Relaxed structures from a DFT study of the reaction BH2* → BH* + H* (decomposition of an adsorbed fragment; the group's H moves to a surface Si atom that is three or more bonds from its site, and its B atom bonds to a surface Si atom that is two bonds from its site) at the two atoms of one dimer (Si-BH2 and Si-H) on otherwise clean Si(001)-2×1, with one Ge atom in the nearest like top site that isn't bonded to the site

They can include metastable forms and reference structures, such as a clean host or a free molecule. Learned potentials proposed many of the starting structures, and made any amorphous part.

A slab (BGeH35Si111), relaxed in r2SCAN+rVV10 with the first 64 atoms held:
148
Lattice="15.3748 0 0 0 15.3748 0 0 0 25" pbc="T T F"
H 1.922 0.789 6
H 5.766 0.789 6
H 9.609 0.789 6
H 13.453 0.789 6
H 1.922 3.055 6
H 5.766 3.055 6
H 9.609 3.055 6
H 13.453 3.055 6
H 1.922 4.633 6
H 5.766 4.633 6
H 9.609 4.633 6
H 13.453 4.633 6
H 1.922 6.899 6
H 5.766 6.899 6
H 9.609 6.899 6
H 13.453 6.899 6
H 1.922 8.476 6
H 5.766 8.476 6
H 9.609 8.476 6
H 13.453 8.476 6
H 1.922 10.742 6
H 5.766 10.742 6
H 9.609 10.742 6
H 13.453 10.742 6
H 1.922 12.32 6
H 5.766 12.32 6
H 9.609 12.32 6
H 13.453 12.32 6
H 1.922 14.586 6
H 5.766 14.586 6
H 9.609 14.586 6
H 13.453 14.586 6
Si 1.922 1.922 6.968
Si 5.766 1.922 6.968
Si 9.609 1.922 6.968
Si 13.453 1.922 6.968
Si 1.922 5.766 6.968
Si 5.766 5.766 6.968
Si 9.609 5.766 6.968
Si 13.453 5.766 6.968
Si 1.922 9.609 6.968
Si 5.766 9.609 6.968
Si 9.609 9.609 6.968
Si 13.453 9.609 6.968
Si 1.922 13.453 6.968
Si 5.766 13.453 6.968
Si 9.609 13.453 6.968
Si 13.453 13.453 6.968
Si 0 1.922 8.327
Si 3.844 1.922 8.327
Si 7.687 1.922 8.327
Si 11.531 1.922 8.327
Si 0 5.766 8.327
Si 3.844 5.766 8.327
Si 7.687 5.766 8.327
Si 11.531 5.766 8.327
Si 0 9.609 8.327
Si 3.844 9.609 8.327
Si 7.687 9.609 8.327
Si 11.531 9.609 8.327
Si 0 13.453 8.327
Si 3.844 13.453 8.327
Si 7.687 13.453 8.327
Si 11.531 13.453 8.327
Si 3.907 -0.001 9.679
Si 7.677 0.002 9.69
Si 11.593 0.001 9.686
Si 15.357 0 9.688
Si 3.864 3.844 9.685
Si 7.628 3.843 9.683
Si 11.55 3.841 9.682
Si 15.316 3.842 9.679
Si 3.906 7.688 9.682
Si 7.66 7.686 9.681
Si 11.584 7.686 9.683
Si 15.357 7.688 9.686
Si 3.863 11.53 9.685
Si 7.629 11.531 9.684
Si 11.549 11.534 9.684
Si 15.313 11.533 9.68
Si 1.954 0 10.94
Si 1.893 3.843 10.939
Si 9.587 3.844 10.941
Si 1.952 7.687 10.942
Si 9.625 7.682 10.939
Si 1.892 11.531 10.939
Si 9.586 11.533 10.945
Si 9.645 0.011 10.959
Si 13.479 -0.001 11.147
Si 5.74 3.847 11.143
Si 13.43 3.836 11.133
Si 5.788 7.688 11.143
Si 13.473 7.688 11.136
Si 5.74 11.527 11.142
Si 13.427 11.539 11.137
Si 5.792 15.373 11.136
Si 1.923 1.922 12.266
Si 9.602 1.938 12.292
Si 1.923 5.764 12.267
Si 9.563 5.76 12.257
Si 1.921 9.611 12.268
Si 9.57 9.606 12.252
Si 1.921 13.452 12.265
Si 9.606 13.455 12.278
Si 5.762 1.918 12.541
Si 13.463 5.759 12.533
Si 13.459 9.615 12.538
Si 5.762 13.452 12.544
Si 13.454 1.922 12.554
Si 5.777 5.766 12.554
Si 5.776 9.61 12.555
Si 13.449 13.453 12.561
Si 11.412 5.775 13.746
Si 3.74 1.817 13.799
Si 11.433 1.818 13.825
Si 0.111 2.027 13.804
Si 7.772 2.023 13.811
Si 0.107 5.653 13.802
Si 7.806 5.693 13.806
Si 3.743 5.871 13.799
Si 3.742 9.503 13.8
Si 11.406 9.584 13.752
Si 0.106 9.72 13.804
Si 7.813 9.678 13.801
Si 0.109 13.346 13.805
Si 7.782 13.346 13.806
Si 3.737 13.558 13.8
Si 11.42 13.569 13.821
Si 1.003 -0.001 14.536
Si 8.656 0.001 14.529
Si 2.854 3.845 14.536
Si 0.988 7.686 14.532
Si 2.854 11.529 14.537
Si 10.489 3.801 14.575
Si 10.478 11.571 14.551
Si 8.268 7.685 14.98
Si 10.755 7.677 14.98
Si 8.267 11.52 15.246
Si 3.226 0 15.259
Si 10.878 0.005 15.265
Si 0.63 3.841 15.264
Si 3.21 7.687 15.252
Si 0.629 11.532 15.265
Ge 8.209 3.852 15.4
H 11.405 7.678 16.326
B 8.894 7.68 16.819
H 9.126 6.644 17.368
H 9.129 8.712 17.373

A slab (BGeH35Si111), relaxed in r2SCAN+rVV10 with the first 64 atoms held:
148
Lattice="15.3748 0 0 0 15.3748 0 0 0 25" pbc="T T F"
H 1.922 0.789 6
H 5.766 0.789 6
H 9.609 0.789 6
H 13.453 0.789 6
H 1.922 3.055 6
H 5.766 3.055 6
H 9.609 3.055 6
H 13.453 3.055 6
H 1.922 4.633 6
H 5.766 4.633 6
H 9.609 4.633 6
H 13.453 4.633 6
H 1.922 6.899 6
H 5.766 6.899 6
H 9.609 6.899 6
H 13.453 6.899 6
H 1.922 8.476 6
H 5.766 8.476 6
H 9.609 8.476 6
H 13.453 8.476 6
H 1.922 10.742 6
H 5.766 10.742 6
H 9.609 10.742 6
H 13.453 10.742 6
H 1.922 12.32 6
H 5.766 12.32 6
H 9.609 12.32 6
H 13.453 12.32 6
H 1.922 14.586 6
H 5.766 14.586 6
H 9.609 14.586 6
H 13.453 14.586 6
Si 1.922 1.922 6.968
Si 5.766 1.922 6.968
Si 9.609 1.922 6.968
Si 13.453 1.922 6.968
Si 1.922 5.766 6.968
Si 5.766 5.766 6.968
Si 9.609 5.766 6.968
Si 13.453 5.766 6.968
Si 1.922 9.609 6.968
Si 5.766 9.609 6.968
Si 9.609 9.609 6.968
Si 13.453 9.609 6.968
Si 1.922 13.453 6.968
Si 5.766 13.453 6.968
Si 9.609 13.453 6.968
Si 13.453 13.453 6.968
Si 0 1.922 8.327
Si 3.844 1.922 8.327
Si 7.687 1.922 8.327
Si 11.531 1.922 8.327
Si 0 5.766 8.327
Si 3.844 5.766 8.327
Si 7.687 5.766 8.327
Si 11.531 5.766 8.327
Si 0 9.609 8.327
Si 3.844 9.609 8.327
Si 7.687 9.609 8.327
Si 11.531 9.609 8.327
Si 0 13.453 8.327
Si 3.844 13.453 8.327
Si 7.687 13.453 8.327
Si 11.531 13.453 8.327
Si 15.308 0 9.681
Si 3.908 3.845 9.687
Si 7.67 3.845 9.69
Si 11.575 3.85 9.698
Si 15.351 3.843 9.685
Si 3.849 7.683 9.671
Si 7.638 7.688 9.68
Si 11.565 7.683 9.676
Si 15.316 7.686 9.678
Si 3.895 11.538 9.667
Si 7.679 11.531 9.683
Si 11.599 11.534 9.679
Si 15.36 11.532 9.681
Si 3.865 15.372 9.693
Si 7.629 15.373 9.692
Si 11.533 15.37 9.698
Si 1.888 -0.001 10.94
Si 1.948 3.842 10.937
Si 1.892 7.686 10.941
Si 9.603 7.676 10.932
Si 1.953 11.534 10.937
Si 9.648 11.537 10.942
Si 9.616 3.858 10.979
Si 9.568 15.354 10.98
Si 13.474 3.844 11.145
Si 5.729 7.675 11.103
Si 13.439 7.685 11.138
Si 13.489 11.534 11.136
Si 5.778 11.556 11.105
Si 13.422 15.372 11.142
Si 5.798 3.843 11.151
Si 5.746 15.367 11.156
Si 9.762 9.601 12.223
Si 1.919 1.922 12.267
Si 9.604 1.919 12.287
Si 1.918 5.762 12.265
Si 9.622 5.792 12.305
Si 1.939 9.612 12.264
Si 9.594 13.425 12.322
Si 1.92 13.452 12.268
Si 5.748 5.782 12.548
Si 5.703 9.617 12.453
Si 13.482 9.612 12.535
Si 13.449 13.452 12.548
Si 5.766 1.918 12.563
Si 13.446 1.918 12.55
Si 13.446 5.766 12.551
Si 5.773 13.437 12.572
Si 7.804 9.593 13.504
Si 0.102 1.815 13.802
Si 7.792 1.781 13.814
Si 3.732 2.031 13.804
Si 11.424 2.017 13.813
Si 3.728 5.656 13.802
Si 11.421 5.712 13.812
Si 0.103 5.873 13.799
Si 7.764 5.91 13.821
Si 0.125 9.506 13.793
Si 3.747 9.724 13.811
Si 11.481 9.689 13.799
Si 3.734 13.344 13.802
Si 11.436 13.32 13.82
Si 0.102 13.558 13.803
Si 7.788 13.468 13.874
Si 2.851 0 14.537
Si 0.987 3.844 14.536
Si 2.859 7.691 14.533
Si 0.999 11.535 14.537
Si 10.554 15.347 14.541
Ge 8.692 3.848 14.649
Si 8.691 11.421 14.7
Si 10.929 7.714 14.955
Si 8.543 7.812 15
Si 8.334 15.339 15.249
Si 0.627 -0.001 15.258
Si 3.212 3.843 15.266
Si 10.991 3.861 15.261
Si 0.638 7.691 15.253
Si 3.225 11.538 15.272
Si 10.993 11.49 15.283
B 7.687 9.516 15.622
H 6.516 9.631 15.834
H 8.46 10.171 16.319
H 11.403 7.726 16.371

A slab (BGeH35Si111), relaxed in r2SCAN+rVV10 with the first 64 atoms held:
148
Lattice="15.3748 0 0 0 15.3748 0 0 0 22.5" pbc="T T F"
H 1.922 0.789 6
H 5.766 0.789 6
H 9.609 0.789 6
H 13.453 0.789 6
H 1.922 3.055 6
H 5.766 3.055 6
H 9.609 3.055 6
H 13.453 3.055 6
H 1.922 4.633 6
H 5.766 4.633 6
H 9.609 4.633 6
H 13.453 4.633 6
H 1.922 6.899 6
H 5.766 6.899 6
H 9.609 6.899 6
H 13.453 6.899 6
H 1.922 8.476 6
H 5.766 8.476 6
H 9.609 8.476 6
H 13.453 8.476 6
H 1.922 10.742 6
H 5.766 10.742 6
H 9.609 10.742 6
H 13.453 10.742 6
H 1.922 12.32 6
H 5.766 12.32 6
H 9.609 12.32 6
H 13.453 12.32 6
H 1.922 14.586 6
H 5.766 14.586 6
H 9.609 14.586 6
H 13.453 14.586 6
Si 1.922 1.922 6.968
Si 5.766 1.922 6.968
Si 9.609 1.922 6.968
Si 13.453 1.922 6.968
Si 1.922 5.766 6.968
Si 5.766 5.766 6.968
Si 9.609 5.766 6.968
Si 13.453 5.766 6.968
Si 1.922 9.609 6.968
Si 5.766 9.609 6.968
Si 9.609 9.609 6.968
Si 13.453 9.609 6.968
Si 1.922 13.453 6.968
Si 5.766 13.453 6.968
Si 9.609 13.453 6.968
Si 13.453 13.453 6.968
Si 0 1.922 8.327
Si 3.844 1.922 8.327
Si 7.687 1.922 8.327
Si 11.531 1.922 8.327
Si 0 5.766 8.327
Si 3.844 5.766 8.327
Si 7.687 5.766 8.327
Si 11.531 5.766 8.327
Si 0 9.609 8.327
Si 3.844 9.609 8.327
Si 7.687 9.609 8.327
Si 11.531 9.609 8.327
Si 0 13.453 8.327
Si 3.844 13.453 8.327
Si 7.687 13.453 8.327
Si 11.531 13.453 8.327
Si 15.308 0 9.681
Si 3.908 3.845 9.687
Si 7.67 3.845 9.69
Si 11.574 3.85 9.698
Si 15.35 3.843 9.685
Si 3.849 7.682 9.672
Si 7.638 7.688 9.68
Si 11.565 7.682 9.676
Si 15.315 7.686 9.678
Si 3.895 11.538 9.667
Si 7.679 11.531 9.683
Si 11.6 11.534 9.678
Si 15.36 11.533 9.681
Si 3.865 15.372 9.693
Si 7.629 15.372 9.692
Si 11.534 15.37 9.698
Si 1.888 0 10.94
Si 1.948 3.842 10.937
Si 1.892 7.686 10.942
Si 9.602 7.677 10.932
Si 1.953 11.535 10.938
Si 9.648 11.537 10.941
Si 9.616 3.858 10.98
Si 9.568 15.354 10.98
Si 13.474 3.845 11.145
Si 5.729 7.674 11.104
Si 13.439 7.686 11.138
Si 13.489 11.534 11.136
Si 5.778 11.556 11.105
Si 13.423 15.373 11.141
Si 5.798 3.842 11.151
Si 5.746 15.366 11.157
Si 9.762 9.602 12.222
Si 1.918 1.923 12.267
Si 9.605 1.919 12.288
Si 1.918 5.762 12.266
Si 9.621 5.792 12.305
Si 1.939 9.613 12.263
Si 9.594 13.425 12.32
Si 1.92 13.454 12.269
Si 5.748 5.781 12.549
Si 5.702 9.617 12.454
Si 13.482 9.612 12.535
Si 13.449 13.452 12.548
Si 5.766 1.917 12.564
Si 13.447 1.919 12.551
Si 13.446 5.766 12.55
Si 5.773 13.436 12.572
Si 7.805 9.587 13.503
Si 0.102 1.815 13.802
Si 7.793 1.777 13.817
Si 3.731 2.03 13.803
Si 11.425 2.016 13.813
Si 3.727 5.654 13.803
Si 11.421 5.715 13.81
Si 0.102 5.874 13.799
Si 7.763 5.906 13.822
Si 0.125 9.507 13.792
Si 3.746 9.723 13.811
Si 11.48 9.691 13.8
Si 3.735 13.343 13.804
Si 11.436 13.321 13.818
Si 0.102 13.561 13.804
Si 7.788 13.462 13.873
Si 0.984 3.845 14.539
Si 2.859 7.689 14.533
Si 0.998 11.536 14.537
Si 10.552 15.348 14.539
Si 2.849 15.373 14.536
Ge 8.691 3.844 14.652
Si 8.691 11.416 14.703
Si 10.927 7.716 14.955
Si 8.541 7.81 15
Si 0.626 0.001 15.262
Si 3.211 3.841 15.267
Si 10.992 3.862 15.256
Si 0.637 7.693 15.252
Si 3.223 11.536 15.272
Si 10.993 11.493 15.283
Si 8.334 15.333 15.253
B 7.691 9.521 15.619
H 6.521 9.641 15.835
H 8.47 10.169 16.317
H 11.4 7.727 16.371

A slab (BGeH35Si111), relaxed in r2SCAN+rVV10 with the first 64 atoms held:
148
Lattice="15.3748 0 0 0 15.3748 0 0 0 22.5" pbc="T T F"
H 1.922 0.789 6
H 5.766 0.789 6
H 9.609 0.789 6
H 13.453 0.789 6
H 1.922 3.055 6
H 5.766 3.055 6
H 9.609 3.055 6
H 13.453 3.055 6
H 1.922 4.633 6
H 5.766 4.633 6
H 9.609 4.633 6
H 13.453 4.633 6
H 1.922 6.899 6
H 5.766 6.899 6
H 9.609 6.899 6
H 13.453 6.899 6
H 1.922 8.476 6
H 5.766 8.476 6
H 9.609 8.476 6
H 13.453 8.476 6
H 1.922 10.742 6
H 5.766 10.742 6
H 9.609 10.742 6
H 13.453 10.742 6
H 1.922 12.32 6
H 5.766 12.32 6
H 9.609 12.32 6
H 13.453 12.32 6
H 1.922 14.586 6
H 5.766 14.586 6
H 9.609 14.586 6
H 13.453 14.586 6
Si 1.922 1.922 6.968
Si 5.766 1.922 6.968
Si 9.609 1.922 6.968
Si 13.453 1.922 6.968
Si 1.922 5.766 6.968
Si 5.766 5.766 6.968
Si 9.609 5.766 6.968
Si 13.453 5.766 6.968
Si 1.922 9.609 6.968
Si 5.766 9.609 6.968
Si 9.609 9.609 6.968
Si 13.453 9.609 6.968
Si 1.922 13.453 6.968
Si 5.766 13.453 6.968
Si 9.609 13.453 6.968
Si 13.453 13.453 6.968
Si 0 1.922 8.327
Si 3.844 1.922 8.327
Si 7.687 1.922 8.327
Si 11.531 1.922 8.327
Si 0 5.766 8.327
Si 3.844 5.766 8.327
Si 7.687 5.766 8.327
Si 11.531 5.766 8.327
Si 0 9.609 8.327
Si 3.844 9.609 8.327
Si 7.687 9.609 8.327
Si 11.531 9.609 8.327
Si 0 13.453 8.327
Si 3.844 13.453 8.327
Si 7.687 13.453 8.327
Si 11.531 13.453 8.327
Si 15.325 0.003 9.674
Si 3.898 3.848 9.694
Si 7.662 3.846 9.7
Si 15.356 3.843 9.692
Si 11.573 3.852 9.707
Si 3.842 7.68 9.672
Si 7.63 7.689 9.682
Si 11.572 7.68 9.675
Si 15.334 7.682 9.67
Si 3.874 11.54 9.664
Si 7.653 11.531 9.675
Si 11.598 11.537 9.672
Si 15.372 11.535 9.676
Si 3.872 15.372 9.686
Si 7.636 15.366 9.699
Si 11.542 15.366 9.702
Si 1.903 0.006 10.934
Si 9.607 7.649 10.924
Si 9.633 11.527 10.913
Si 1.944 3.858 10.96
Si 9.611 3.859 10.993
Si 1.892 7.684 10.954
Si 1.944 11.522 10.959
Si 9.582 15.344 11
Si 13.44 0.018 11.128
Si 5.721 7.669 11.105
Si 13.457 7.664 11.117
Si 13.491 11.536 11.114
Si 5.752 11.555 11.098
Si 5.789 3.863 11.165
Si 13.473 3.852 11.153
Si 5.749 15.37 11.157
Si 9.689 9.595 12.195
Si 1.917 1.92 12.264
Si 9.598 1.916 12.312
Si 1.929 5.77 12.29
Si 9.6 5.791 12.34
Si 1.952 9.605 12.28
Si 9.528 13.377 12.333
Si 1.918 13.463 12.255
Si 5.651 9.617 12.436
Si 13.572 9.603 12.482
Si 13.517 13.462 12.511
Si 5.742 1.925 12.556
Si 13.468 1.923 12.56
Si 5.718 5.798 12.583
Si 13.473 5.77 12.567
Si 5.742 13.438 12.565
Si 7.75 9.633 13.463
Si 11.553 9.538 13.683
Si 0.122 1.825 13.81
Si 7.765 1.812 13.811
Si 3.722 2.037 13.811
Si 11.44 2.044 13.829
Si 3.689 5.747 13.824
Si 11.428 5.724 13.813
Si 0.119 5.905 13.829
Si 0.154 9.467 13.822
Si 3.713 9.634 13.817
Si 3.716 13.351 13.801
Si 11.494 13.479 13.764
Si 0.133 13.566 13.811
Si 7.737 5.967 13.866
Si 7.738 13.417 13.897
Si 2.846 0.007 14.543
Si 10.459 0.049 14.541
Si 0.997 3.871 14.526
Si 1.001 11.513 14.513
Si 10.621 11.48 14.493
Ge 8.66 3.887 14.656
Si 3.085 7.694 15.018
Si 10.882 7.706 14.974
Si 8.505 7.913 15.036
Si 8.348 11.38 15.048
Si 3.216 3.873 15.225
Si 3.219 11.511 15.207
Si 8.26 15.338 15.223
Si 0.623 0.009 15.275
Si 10.962 3.882 15.255
Si 0.652 7.688 15.324
B 7.608 9.593 15.577
H 6.43 9.585 15.799
H 3.749 7.701 16.357
H 11.422 7.8 16.36

A slab (BGeH35Si111), relaxed in r2SCAN+rVV10 with the first 64 atoms held:
148
Lattice="15.3748 0 0 0 15.3748 0 0 0 22.5" pbc="T T F"
H 1.922 0.789 6
H 5.766 0.789 6
H 9.609 0.789 6
H 13.453 0.789 6
H 1.922 3.055 6
H 5.766 3.055 6
H 9.609 3.055 6
H 13.453 3.055 6
H 1.922 4.633 6
H 5.766 4.633 6
H 9.609 4.633 6
H 13.453 4.633 6
H 1.922 6.899 6
H 5.766 6.899 6
H 9.609 6.899 6
H 13.453 6.899 6
H 1.922 8.476 6
H 5.766 8.476 6
H 9.609 8.476 6
H 13.453 8.476 6
H 1.922 10.742 6
H 5.766 10.742 6
H 9.609 10.742 6
H 13.453 10.742 6
H 1.922 12.32 6
H 5.766 12.32 6
H 9.609 12.32 6
H 13.453 12.32 6
H 1.922 14.586 6
H 5.766 14.586 6
H 9.609 14.586 6
H 13.453 14.586 6
Si 1.922 1.922 6.968
Si 5.766 1.922 6.968
Si 9.609 1.922 6.968
Si 13.453 1.922 6.968
Si 1.922 5.766 6.968
Si 5.766 5.766 6.968
Si 9.609 5.766 6.968
Si 13.453 5.766 6.968
Si 1.922 9.609 6.968
Si 5.766 9.609 6.968
Si 9.609 9.609 6.968
Si 13.453 9.609 6.968
Si 1.922 13.453 6.968
Si 5.766 13.453 6.968
Si 9.609 13.453 6.968
Si 13.453 13.453 6.968
Si 0 1.922 8.327
Si 3.844 1.922 8.327
Si 7.687 1.922 8.327
Si 11.531 1.922 8.327
Si 0 5.766 8.327
Si 3.844 5.766 8.327
Si 7.687 5.766 8.327
Si 11.531 5.766 8.327
Si 0 9.609 8.327
Si 3.844 9.609 8.327
Si 7.687 9.609 8.327
Si 11.531 9.609 8.327
Si 0 13.453 8.327
Si 3.844 13.453 8.327
Si 7.687 13.453 8.327
Si 11.531 13.453 8.327
Si 3.856 0 9.686
Si 7.626 0.004 9.69
Si 11.53 0.004 9.695
Si 3.909 3.845 9.68
Si 7.672 3.845 9.683
Si 11.603 3.836 9.672
Si 15.362 3.845 9.687
Si 3.867 7.686 9.685
Si 7.642 7.684 9.686
Si 11.57 7.697 9.672
Si 15.321 7.688 9.681
Si 3.896 11.533 9.679
Si 7.666 11.531 9.689
Si 11.57 11.525 9.697
Si 15.344 11.532 9.686
Si 15.307 15.372 9.678
Si 1.958 3.845 10.942
Si 9.651 3.833 10.919
Si 1.9 7.684 10.942
Si 9.614 7.697 10.926
Si 1.941 11.532 10.937
Si 1.884 15.373 10.939
Si 9.567 0.022 10.98
Si 9.614 11.513 10.979
Si 5.732 -0.001 11.141
Si 5.792 3.848 11.14
Si 13.482 3.847 11.138
Si 5.748 7.677 11.138
Si 13.438 7.695 11.138
Si 5.781 11.539 11.132
Si 13.466 11.529 11.147
Si 13.42 15.365 11.133
Si 9.738 5.762 12.189
Si 1.91 1.921 12.264
Si 9.554 1.961 12.305
Si 1.95 5.765 12.275
Si 1.91 9.61 12.261
Si 9.606 9.58 12.306
Si 1.908 13.451 12.266
Si 9.588 13.456 12.287
Si 5.738 1.924 12.544
Si 13.459 1.914 12.527
Si 13.473 5.772 12.543
Si 5.726 9.611 12.525
Si 5.789 5.765 12.561
Si 13.436 9.611 12.557
Si 5.75 13.453 12.553
Si 13.436 13.452 12.557
Si 7.936 5.773 13.605
Si 0.098 1.813 13.802
Si 7.74 1.887 13.815
Si 3.719 2.026 13.8
Si 11.431 1.961 13.77
Si 3.763 5.652 13.827
Si 11.45 5.771 13.788
Si 0.124 5.876 13.797
Si 0.098 9.5 13.797
Si 7.722 9.516 13.798
Si 3.717 9.72 13.796
Si 11.403 9.666 13.814
Si 3.722 13.342 13.803
Si 11.405 13.346 13.822
Si 0.093 13.558 13.804
Si 7.771 13.555 13.816
Si 0.99 3.842 14.535
Si 2.859 7.682 14.539
Si 0.984 11.529 14.534
Si 2.833 15.371 14.533
Si 10.484 15.357 14.54
Si 8.667 11.525 14.559
Si 10.801 3.848 15.009
Si 10.84 7.718 14.991
Si 8.438 7.646 15.075
Si 8.271 0.031 15.229
Ge 8.337 3.834 15.159
Si 10.884 11.509 15.232
Si 3.212 3.833 15.273
Si 0.635 7.689 15.258
Si 3.207 11.529 15.268
Si 0.611 15.373 15.263
B 8.202 5.796 15.729
H 9.324 5.798 16.16
H 11.383 3.849 16.383
H 11.36 7.669 16.389

A slab (BGeH35Si111), relaxed in r2SCAN+rVV10 with the first 64 atoms held:
148
Lattice="15.3748 0 0 0 15.3748 0 0 0 22.5" pbc="T T F"
H 1.922 0.789 6
H 5.766 0.789 6
H 9.609 0.789 6
H 13.453 0.789 6
H 1.922 3.055 6
H 5.766 3.055 6
H 9.609 3.055 6
H 13.453 3.055 6
H 1.922 4.633 6
H 5.766 4.633 6
H 9.609 4.633 6
H 13.453 4.633 6
H 1.922 6.899 6
H 5.766 6.899 6
H 9.609 6.899 6
H 13.453 6.899 6
H 1.922 8.476 6
H 5.766 8.476 6
H 9.609 8.476 6
H 13.453 8.476 6
H 1.922 10.742 6
H 5.766 10.742 6
H 9.609 10.742 6
H 13.453 10.742 6
H 1.922 12.32 6
H 5.766 12.32 6
H 9.609 12.32 6
H 13.453 12.32 6
H 1.922 14.586 6
H 5.766 14.586 6
H 9.609 14.586 6
H 13.453 14.586 6
Si 1.922 1.922 6.968
Si 5.766 1.922 6.968
Si 9.609 1.922 6.968
Si 13.453 1.922 6.968
Si 1.922 5.766 6.968
Si 5.766 5.766 6.968
Si 9.609 5.766 6.968
Si 13.453 5.766 6.968
Si 1.922 9.609 6.968
Si 5.766 9.609 6.968
Si 9.609 9.609 6.968
Si 13.453 9.609 6.968
Si 1.922 13.453 6.968
Si 5.766 13.453 6.968
Si 9.609 13.453 6.968
Si 13.453 13.453 6.968
Si 0 1.922 8.327
Si 3.844 1.922 8.327
Si 7.687 1.922 8.327
Si 11.531 1.922 8.327
Si 0 5.766 8.327
Si 3.844 5.766 8.327
Si 7.687 5.766 8.327
Si 11.531 5.766 8.327
Si 0 9.609 8.327
Si 3.844 9.609 8.327
Si 7.687 9.609 8.327
Si 11.531 9.609 8.327
Si 0 13.453 8.327
Si 3.844 13.453 8.327
Si 7.687 13.453 8.327
Si 11.531 13.453 8.327
Si 3.871 0.004 9.697
Si 7.634 0.005 9.697
Si 11.531 0.007 9.7
Si 3.891 3.834 9.663
Si 7.671 3.843 9.677
Si 11.595 3.839 9.675
Si 15.361 3.841 9.68
Si 3.851 7.696 9.67
Si 7.64 7.686 9.681
Si 11.562 7.695 9.676
Si 15.32 7.692 9.674
Si 3.909 11.528 9.689
Si 7.672 11.529 9.694
Si 11.571 11.523 9.703
Si 15.349 11.531 9.69
Si 15.313 15.373 9.68
Si 1.952 3.84 10.938
Si 9.641 3.838 10.929
Si 1.894 7.689 10.94
Si 9.603 7.696 10.936
Si 1.949 11.532 10.94
Si 1.892 15.373 10.94
Si 9.571 0.03 10.996
Si 9.616 11.51 10.993
Si 5.77 3.816 11.098
Si 13.486 3.839 11.127
Si 5.729 7.707 11.101
Si 13.443 7.702 11.125
Si 13.425 15.367 11.136
Si 5.753 0.012 11.167
Si 5.8 11.526 11.157
Si 13.469 11.527 11.152
Si 9.709 5.764 12.214
Si 1.919 1.92 12.266
Si 9.556 1.972 12.326
Si 1.944 5.764 12.262
Si 1.917 9.611 12.266
Si 9.599 9.573 12.327
Si 1.919 13.453 12.269
Si 9.597 13.457 12.295
Si 5.71 5.76 12.427
Si 13.465 1.915 12.534
Si 13.508 5.772 12.506
Si 5.776 1.945 12.584
Si 5.763 9.59 12.567
Si 13.441 9.606 12.564
Si 5.766 13.452 12.564
Si 13.445 13.453 12.559
Si 7.789 5.761 13.487
Si 11.493 5.77 13.729
Si 0.107 1.81 13.805
Si 3.731 2.033 13.801
Si 11.436 1.971 13.776
Si 3.76 5.656 13.796
Si 0.132 5.873 13.79
Si 0.104 9.497 13.803
Si 11.405 9.645 13.822
Si 3.73 9.718 13.801
Si 3.732 13.346 13.807
Si 11.416 13.349 13.823
Si 7.787 13.547 13.831
Si 0.104 13.557 13.805
Si 7.788 1.964 13.898
Si 7.763 9.456 13.885
Si 2.85 0.003 14.54
Si 0.999 3.841 14.53
Si 2.862 7.683 14.528
Si 0.986 11.527 14.54
Si 8.68 11.507 14.589
Si 10.505 15.362 14.562
Si 10.86 3.901 14.99
Si 10.882 7.657 14.974
Si 8.501 7.494 15.054
Si 8.295 0.035 15.23
Ge 8.431 3.99 15.164
Si 10.903 11.505 15.219
Si 3.223 3.846 15.26
Si 0.64 7.68 15.261
Si 3.211 11.53 15.264
Si 0.625 15.371 15.265
B 7.574 5.819 15.587
H 6.391 5.818 15.77
H 11.465 3.904 16.354
H 11.414 7.607 16.368
